Relaxed structures: Sc2Mo2BC2

In Sc2Mo2BC2, every Mo atom was replaced by Ta, W or Re. Each began in the structure of Sc2Mo2BC2, and the atoms and the lattice relaxed within its symmetry.

Sc2Mo2BC2 (P1), relaxed in HSE03:
14
Lattice="5.5175 1.6142 -0.0067 -1.671 3.2241 5.2543 -1.677 -3.212 5.2449" pbc="T T T"
B 5.496 1.611 0.002
C 2.34 1.615 1.371
Mo 1.117 0.014 1.77
Mo 2.776 1.665 3.505
B 1.55 0.008 3.889
Sc -0.15 -1.608 4.431
Sc -0.141 1.626 4.418
C -1.668 0.015 5.247
Sc 2.305 0.031 6.14
Sc 2.275 3.208 6.063
C 0.649 1.619 6.594
Mo -0.585 0.005 6.96
Mo 1.074 1.561 8.69
C -0.179 0.007 9.119

Sc2Ta2BC2 (P1), relaxed in PBEsol:
14
Lattice="5.3472 1.6608 0.2147 -1.4071 3.3098 5.3658 -1.4171 -3.2986 5.3554" pbc="T T T"
B 5.324 1.651 0.231
C 2.238 1.669 1.531
Ta 0.984 0.012 1.973
Ta 2.997 1.722 3.627
B 1.724 0.007 4.048
Sc 0.059 -1.643 4.691
Sc 0.068 1.664 4.69
C -1.402 0.019 5.357
Sc 2.421 3.278 6.239
Sc 2.46 0.057 6.297
C 0.828 1.657 6.884
Ta -0.438 0.009 7.284
Ta 1.564 1.594 8.931
C 0.246 0.003 9.406

Sc2Ta2BC2 (P1), relaxed in HSE06:
14
Lattice="5.404 1.669 0.2028 -1.4353 3.3257 5.3975 -1.4452 -3.3159 5.3879" pbc="T T T"
B 5.385 1.657 0.221
C 2.245 1.68 1.542
Ta 1.008 0.007 1.967
Ta 2.996 1.724 3.652
B 1.732 0.01 4.056
Sc 0.039 -1.657 4.717
Sc 0.048 1.677 4.712
C -1.426 0.019 5.392
Sc 2.479 0.052 6.321
Sc 2.447 3.297 6.267
C 0.82 1.66 6.925
Ta -0.442 0.013 7.311
Ta 1.539 1.608 8.995
C 0.235 0 9.448

Sc2Ta2BC2 (P1), relaxed in HSE03:
14
Lattice="5.407 1.6696 0.2018 -1.4372 3.3269 5.3998 -1.4472 -3.3166 5.39" pbc="T T T"
B 5.388 1.659 0.22
C 2.249 1.68 1.542
Ta 1.009 0.008 1.967
Ta 2.997 1.726 3.653
B 1.73 0.01 4.058
Sc 0.039 -1.656 4.717
Sc 0.047 1.677 4.713
C -1.429 0.019 5.394
Sc 2.479 0.052 6.324
Sc 2.446 3.298 6.269
C 0.82 1.661 6.927
Ta -0.443 0.012 7.313
Ta 1.538 1.608 8.997
C 0.231 0 9.451

Sc2W2BC2 (P1), relaxed in PBEsol:
14
Lattice="5.4551 1.601 0.0533 -1.5946 3.1967 5.2171 -1.6008 -3.1861 5.2086" pbc="T T T"
B 5.441 1.598 0.059
C 2.323 1.601 1.378
W 1.056 0.014 1.815
W 2.84 1.647 3.492
B 1.574 0.006 3.916
Sc -0.092 -1.598 4.417
Sc -0.089 1.611 4.403
C -1.593 0.013 5.209
Sc 2.347 0.029 6.134
Sc 2.307 3.185 6.06
C 0.705 1.607 6.569
W -0.558 0.003 6.961
W 1.222 1.552 8.637
C -0.069 0.006 9.091

Sc2W2BC2 (P1), relaxed in HSE06:
14
Lattice="5.5167 1.6045 0.0054 -1.6601 3.2082 5.2562 -1.6643 -3.196 5.2474" pbc="T T T"
B 5.503 1.601 0.01
C 2.344 1.606 1.372
W 1.094 0.012 1.792
W 2.806 1.65 3.505
B 1.547 0.009 3.915
Sc -0.131 -1.605 4.433
Sc -0.124 1.62 4.42
C -1.658 0.015 5.249
Sc 2.312 0.027 6.145
Sc 2.286 3.198 6.077
C 0.667 1.611 6.597
W -0.597 0.005 6.974
W 1.116 1.558 8.692
C -0.155 0.004 9.129

Sc2W2BC2 (P1), relaxed in HSE03:
14
Lattice="5.5192 1.6062 0.0068 -1.6593 3.2106 5.2574 -1.6638 -3.1988 5.2487" pbc="T T T"
B 5.505 1.602 0.012
C 2.345 1.608 1.373
W 1.095 0.012 1.792
W 2.808 1.652 3.507
B 1.548 0.009 3.916
Sc -0.131 -1.606 4.434
Sc -0.125 1.622 4.421
C -1.657 0.015 5.25
Sc 2.317 0.026 6.148
Sc 2.288 3.2 6.08
C 0.669 1.612 6.601
W -0.594 0.004 6.976
W 1.12 1.558 8.696
C -0.154 0.004 9.132

Sc2Re2BC2 (P1), relaxed in PBEsol:
14
Lattice="5.6199 1.5651 -0.0998 -1.7902 3.1162 5.1368 -1.7998 -3.1115 5.1309" pbc="T T T"
B 5.597 1.558 -0.096
C 2.446 1.558 1.289
Re 1.152 0.027 1.653
Re 2.741 1.606 3.407
B 1.433 0.012 3.77
Sc -0.225 -1.564 4.239
Sc -0.22 1.576 4.233
C -1.793 0.01 5.135
Sc 2.206 3.106 5.925
Sc 2.239 0.025 5.992
C 0.624 1.574 6.391
Re -0.67 -0.01 6.746
Re 0.88 1.513 8.485
C -0.407 -0.004 8.874

Sc2Re2BC2 (P1), relaxed in HSE06:
14
Lattice="5.6748 1.5716 -0.1399 -1.8426 3.123 5.1562 -1.8554 -3.119 5.1496" pbc="T T T"
C 2.471 1.557 1.287
Re 1.164 0.034 1.63
Re 2.73 1.611 3.413
B 1.419 0.016 3.744
Sc -0.253 -1.57 4.237
Sc -0.242 1.588 4.239
B 3.807 4.687 5.015
C -1.847 0.009 5.156
Sc 2.181 3.115 5.924
Sc 2.204 0.024 5.992
C 0.599 1.585 6.412
Re -0.701 -0.014 6.74
Re 0.796 1.515 8.501
C -0.485 -0.007 8.873

Sc2Re2BC2 (P1), relaxed in HSE03:
14
Lattice="5.6696 1.5727 -0.1395 -1.8407 3.1266 5.1617 -1.8528 -3.1226 5.1554" pbc="T T T"
C 2.467 1.56 1.288
Re 1.165 0.033 1.633
Re 2.727 1.613 3.415
B 1.418 0.015 3.75
Sc -0.253 -1.571 4.245
Sc -0.243 1.588 4.244
B 3.804 4.692 5.022
C -1.844 0.009 5.161
Sc 2.18 3.118 5.929
Sc 2.204 0.023 5.997
C 0.596 1.585 6.418
Re -0.702 -0.013 6.749
Re 0.8 1.516 8.511
C -0.482 -0.006 8.884

Sc2Ta2BC2 (P1), held on the lattice of Sc2Mo2BC2, relaxed in r2SCAN:
14
Lattice="5.5215 1.6234 0.0091 -1.6568 3.2413 5.2702 -1.6632 -3.2303 5.2614" pbc="T T T"
B 5.502 1.622 0.031
C 2.283 1.63 1.368
Ta 1.012 0.012 1.847
Ta 2.896 1.69 3.46
B 1.615 0.001 3.906
Sc -0.133 -1.618 4.473
Sc -0.128 1.639 4.471
C -1.656 0.017 5.263
Sc 2.329 0.037 6.129
Sc 2.289 3.22 6.052
C 0.62 1.624 6.63
Ta -0.665 0.004 7.056
Ta 1.228 1.554 8.666
C -0.122 0.002 9.169

Sc2Ta2BC2 (P1), held on the lattice of Sc2Mo2BC2, relaxed in PBEsol:
14
Lattice="5.4549 1.6096 0.0442 -1.6026 3.2113 5.2143 -1.6107 -3.1993 5.2043" pbc="T T T"
B 5.433 1.608 0.066
C 2.271 1.614 1.36
Ta 0.99 0.014 1.854
Ta 2.906 1.672 3.428
B 1.613 0.001 3.897
Sc -0.099 -1.599 4.439
Sc -0.092 1.62 4.44
C -1.604 0.016 5.205
Sc 2.293 3.188 6.008
Sc 2.335 0.044 6.083
C 0.658 1.612 6.567
Ta -0.63 0.006 7.008
Ta 1.289 1.545 8.58
C -0.063 0.005 9.094

Sc2Ta2BC2 (P1), held on the lattice of Sc2Mo2BC2, relaxed in HSE06:
14
Lattice="5.5144 1.6126 -0.0077 -1.6713 3.2219 5.2522 -1.677 -3.2092 5.2427" pbc="T T T"
B 5.494 1.611 0.015
C 2.278 1.619 1.351
Ta 1.012 0.011 1.832
Ta 2.874 1.684 3.438
B 1.607 0 3.886
Sc -0.148 -1.61 4.454
Sc -0.144 1.633 4.452
C -1.667 0.019 5.243
Sc 2.269 3.202 6.019
Sc 2.305 0.036 6.1
C 0.602 1.615 6.592
Ta -0.683 0.007 7.024
Ta 1.195 1.541 8.624
C -0.158 0.002 9.133

Sc2Ta2BC2 (P1), held on the lattice of Sc2Mo2BC2, relaxed in HSE03:
14
Lattice="5.5172 1.6142 -0.0064 -1.6707 3.2242 5.2541 -1.6768 -3.2119 5.2447" pbc="T T T"
B 5.497 1.614 0.016
C 2.282 1.621 1.352
Ta 1.012 0.011 1.834
Ta 2.877 1.683 3.441
B 1.603 0 3.89
Sc -0.146 -1.61 4.455
Sc -0.142 1.633 4.453
C -1.668 0.018 5.245
Sc 2.27 3.204 6.022
Sc 2.308 0.036 6.103
C 0.605 1.616 6.596
Ta -0.681 0.006 7.027
Ta 1.198 1.544 8.628
C -0.154 0.002 9.136
